Relaxed structures from a DFT study of SiH2I2 adsorbed on bare monoclinic ZrO2(-111)

They can include metastable forms and reference structures, such as a clean host or a free molecule. Learned potentials proposed many of the starting structures, and made any amorphous part.

A slab (H2I2O72SiZr36), relaxed in r2SCAN+rVV10 with the first 36 atoms held:
113
Lattice="11.9703 0 0 -4.9808 11.1149 0 0 0 30" pbc="T T F"
O 8.003 3.232 5
O 2.352 6.937 5
O -3.298 10.642 5
O 10.682 0.442 5.446
O 5.032 4.147 5.446
O -0.619 7.852 5.446
O 4.436 0.532 5.537
O -1.214 4.237 5.537
O 5.106 7.942 5.537
O 8.232 0.659 5.926
Zr 9.528 2.347 5.899
O 2.582 4.364 5.926
Zr 3.877 6.052 5.899
O -3.069 8.069 5.926
Zr -1.773 9.757 5.899
O 1.8 2.027 6.142
O 8.12 5.732 6.142
O 2.47 9.437 6.142
Zr 3.832 2.599 6.155
Zr -1.819 6.304 6.155
Zr 4.501 10.009 6.155
Zr 6.307 0.128 6.431
Zr 0.589 0.353 6.428
Zr 0.657 3.833 6.431
Zr 6.909 4.058 6.428
Zr 6.976 7.538 6.431
Zr 1.258 7.763 6.428
O 5.876 2.143 6.948
O 0.226 5.848 6.948
O 6.546 9.553 6.948
O -0.562 2.257 7.149
O 5.758 5.962 7.149
O 0.108 9.667 7.149
O 8.593 3.098 7.498
O 2.943 6.803 7.498
O -2.708 10.508 7.498
O 3.772 2.949 8.136
O -1.882 6.653 8.137
O 4.448 10.378 8.132
O 6.692 0.219 8.512
O 1.044 3.913 8.515
O 7.367 7.624 8.511
O 0.244 0.313 8.74
O 6.561 4.007 8.731
O 0.911 7.718 8.74
Zr 5.54 2.065 9.048
Zr -0.107 5.78 9.039
Zr 6.222 9.479 9.053
O 4.249 0.47 9.211
O -1.393 4.17 9.223
O 4.923 7.883 9.18
Zr -0.285 2.298 9.319
Zr 6.045 6 9.282
Zr 0.393 9.712 9.313
Zr 8.614 3.609 9.508
Zr 2.97 7.323 9.515
Zr -2.687 10.986 9.506
O 9.745 1.724 9.62
O 4.092 5.428 9.595
O -1.559 9.131 9.589
Zr 8.447 0.121 9.749
Zr 2.809 3.85 9.742
Zr -2.863 7.552 9.771
O 1.788 1.877 10.086
O 8.096 5.591 10.069
O 2.452 9.305 10.068
O 7.302 1.987 10.3
O 1.65 5.689 10.29
O -3.996 9.403 10.298
O -1.087 6.647 10.643
O 5.203 10.323 10.645
O 4.572 2.954 10.654
O 6.057 6.527 11.296
O 0.435 10.23 11.332
O -0.222 2.805 11.379
O 3.272 7.34 11.645
O 8.941 3.636 11.659
O -2.376 11.069 11.673
O 2.46 3.747 11.835
O 8.121 0.054 11.857
O -3.228 7.477 11.853
Zr 1.538 1.758 12.255
Zr 7.684 2.05 12.378
Zr 7.735 5.58 12.36
Zr 2.051 5.752 12.372
Zr 2.106 9.246 12.378
O 0.192 0.212 12.461
Zr -3.579 9.485 12.468
Zr 4.537 3.33 12.631
O 6.565 3.877 12.607
Zr -1.099 6.998 12.61
Zr 5.19 10.716 12.617
O 0.935 7.534 12.667
O 5.788 1.545 12.933
Zr -1.289 3.609 12.889
O 0.142 5.154 12.92
Zr 5.132 7.291 12.898
O 6.44 8.969 12.867
O -1.546 8.96 13.005
Zr -0.507 10.949 12.993
O 9.596 1.662 13.238
O 3.339 1.811 13.299
O 3.914 5.359 13.259
O -2.342 5.469 13.274
O 3.988 9.16 13.346
O 6.648 6.381 13.795
O 1.047 10.066 13.827
O 0.388 2.524 13.958
I -2.908 10.537 15.262
Si 0.021 2.037 15.463
H 11.224 0.782 15.558
I 10.215 3.748 16.072
H 1.066 2.264 16.468

A slab (H2I2O72SiZr36), relaxed in r2SCAN+rVV10 with the first 36 atoms held:
113
Lattice="11.9703 0 0 -4.9808 11.1149 0 0 0 30" pbc="T T F"
O 8.003 3.232 5
O 2.352 6.937 5
O -3.298 10.642 5
O 10.682 0.442 5.446
O 5.032 4.147 5.446
O -0.619 7.852 5.446
O 4.436 0.532 5.537
O -1.214 4.237 5.537
O 5.106 7.942 5.537
O 8.232 0.659 5.926
Zr 9.528 2.347 5.899
O 2.582 4.364 5.926
Zr 3.877 6.052 5.899
O -3.069 8.069 5.926
Zr -1.773 9.757 5.899
O 1.8 2.027 6.142
O 8.12 5.732 6.142
O 2.47 9.437 6.142
Zr 3.832 2.599 6.155
Zr -1.819 6.304 6.155
Zr 4.501 10.009 6.155
Zr 6.307 0.128 6.431
Zr 0.589 0.353 6.428
Zr 0.657 3.833 6.431
Zr 6.909 4.058 6.428
Zr 6.976 7.538 6.431
Zr 1.258 7.763 6.428
O 5.876 2.143 6.948
O 0.226 5.848 6.948
O 6.546 9.553 6.948
O -0.562 2.257 7.149
O 5.758 5.962 7.149
O 0.108 9.667 7.149
O 8.593 3.098 7.498
O 2.943 6.803 7.498
O -2.708 10.508 7.498
O 3.77 2.965 8.139
O -1.872 6.67 8.129
O 4.448 10.378 8.141
O 6.704 0.217 8.513
O 1.046 3.909 8.514
O 7.358 7.633 8.508
O 0.251 0.315 8.731
O 6.555 4.01 8.737
O 0.914 7.717 8.746
Zr 5.54 2.071 9.043
Zr -0.092 5.772 9.056
Zr 6.201 9.483 9.056
O 4.253 0.468 9.171
O -1.396 4.172 9.195
O 4.912 7.888 9.203
Zr -0.29 2.295 9.287
Zr 6.041 6.016 9.304
Zr 0.408 9.706 9.3
Zr 8.606 3.619 9.495
Zr 2.956 7.304 9.54
Zr -2.668 11.001 9.485
O 9.739 1.733 9.605
O 4.097 5.429 9.605
O -1.543 9.13 9.626
Zr -2.854 7.531 9.74
Zr 8.458 0.127 9.774
Zr 2.8 3.868 9.768
O 1.789 1.884 10.077
O 8.086 5.605 10.056
O 2.469 9.303 10.084
O 7.3 1.988 10.302
O 1.652 5.681 10.295
O -3.99 9.4 10.282
O -1.144 6.586 10.644
O 4.541 2.916 10.661
O 5.253 10.377 10.673
O -0.229 2.796 11.344
O 6.077 6.571 11.317
O 0.47 10.301 11.299
O 8.945 3.661 11.617
O -2.362 11.078 11.627
O 3.266 7.34 11.688
O -3.176 7.481 11.847
O 8.148 0.078 11.886
O 2.422 3.746 11.881
Zr 1.556 1.776 12.226
O 0.819 7.604 12.349
Zr 7.691 2.075 12.379
Zr 7.718 5.595 12.372
Zr 2.126 9.229 12.381
Zr -3.611 9.482 12.359
Zr 2.06 5.783 12.486
O 0.267 0.223 12.583
Zr 4.542 3.296 12.632
O 6.579 3.874 12.587
Zr -1.13 7.027 12.611
Zr 5.215 10.737 12.681
Zr -1.291 3.627 12.804
O 0.098 5.22 12.877
O 6.463 8.972 12.876
Zr -0.478 10.952 12.918
O 5.803 1.539 12.967
O 4.102 5.26 13.03
Zr 5.1 7.27 12.963
O -1.729 9.089 13.238
O 9.582 1.779 13.284
O -2.353 5.451 13.324
O 4.032 9.207 13.304
O 3.294 1.727 13.361
O 6.671 6.393 13.819
O 1.007 10.02 13.805
O 0.354 2.62 13.938
I 2.479 6.832 15.234
Si 0.209 2.254 15.507
I 6.324 11.052 15.854
H -0.815 3.137 16.114
H 1.497 2.283 16.223
